Relaxed structures from a DFT study of one Al atom on free-standing monolayer h-BN with a Stone-Wales defect

They can include metastable forms and reference structures, such as a clean host or a free molecule. Learned potentials proposed many of the starting structures, and made any amorphous part.

A slab (AlB36N36, net moment 1 μB), relaxed in r2SCAN+rVV10:
73
Lattice="14.9964 0 0 -7.4982 12.9873 0 0 0 14" pbc="T T F"
Al 7.747 11.979 5.543
N 1.988 2.036 6.737
B 0.754 2.763 6.797
N 0.675 4.164 6.83
B 3.228 2.678 6.925
N -0.363 1.913 7.034
N 3.194 4.107 6.997
B 1.932 4.835 7.007
B 1.772 0.68 7.084
B -0.605 4.773 7.099
N 0.275 0.631 7.24
N 4.4 1.87 7.154
N -1.797 3.946 7.234
B 4.284 0.43 7.307
B 13.266 2.463 7.287
B 5.664 2.555 7.323
B 4.423 4.756 7.323
N -0.642 6.206 7.272
N 1.883 6.231 7.299
N -4.558 12.75 7.344
N 5.662 3.996 7.391
B 11.933 4.67 7.411
B -1.9 6.907 7.423
B 0.607 6.924 7.378
B 6.846 0.381 7.524
N 12.019 1.728 7.546
N 6.904 1.818 7.457
B 8.181 2.51 7.537
N 10.697 3.929 7.515
N -3.116 6.134 7.469
N -1.938 8.357 7.519
N -1.953 12.683 7.473
N 9.446 1.782 7.598
B 10.732 2.473 7.551
N 8.173 3.952 7.576
B 6.913 4.681 7.593
B 9.431 4.659 7.603
N 4.377 6.157 7.606
B 3.119 6.889 7.605
B 10.624 6.856 7.627
N 0.576 8.348 7.595
B -3.203 9.082 7.59
B -0.685 9.072 7.585
N -3.251 10.546 7.568
N -0.703 10.515 7.64
B -1.969 11.241 7.557
B -4.538 11.277 7.566
B 9.402 0.343 7.717
N 9.397 6.106 7.702
N -4.422 8.317 7.681
B 0.571 11.207 7.738
N 0.608 12.646 7.675
B 11.97 0.282 7.835
N 6.886 6.104 7.81
B 1.826 9.035 7.811
N -5.757 10.494 7.788
B 7.085 12.521 7.768
B 5.617 6.816 7.886
B 8.139 6.816 7.862
N 3.071 8.288 7.903
B 9.314 9.026 7.852
N 1.815 10.475 7.901
N 3.157 12.604 7.897
N 8.106 8.247 8.035
B 7.895 11.083 7.992
B 3.081 11.161 8.05
N 5.655 12.448 8.065
N 5.568 8.207 8.203
B 4.313 8.95 8.174
B 6.827 8.893 8.279
N 4.274 10.382 8.308
B 5.533 11.036 8.352
N 6.778 10.292 8.457
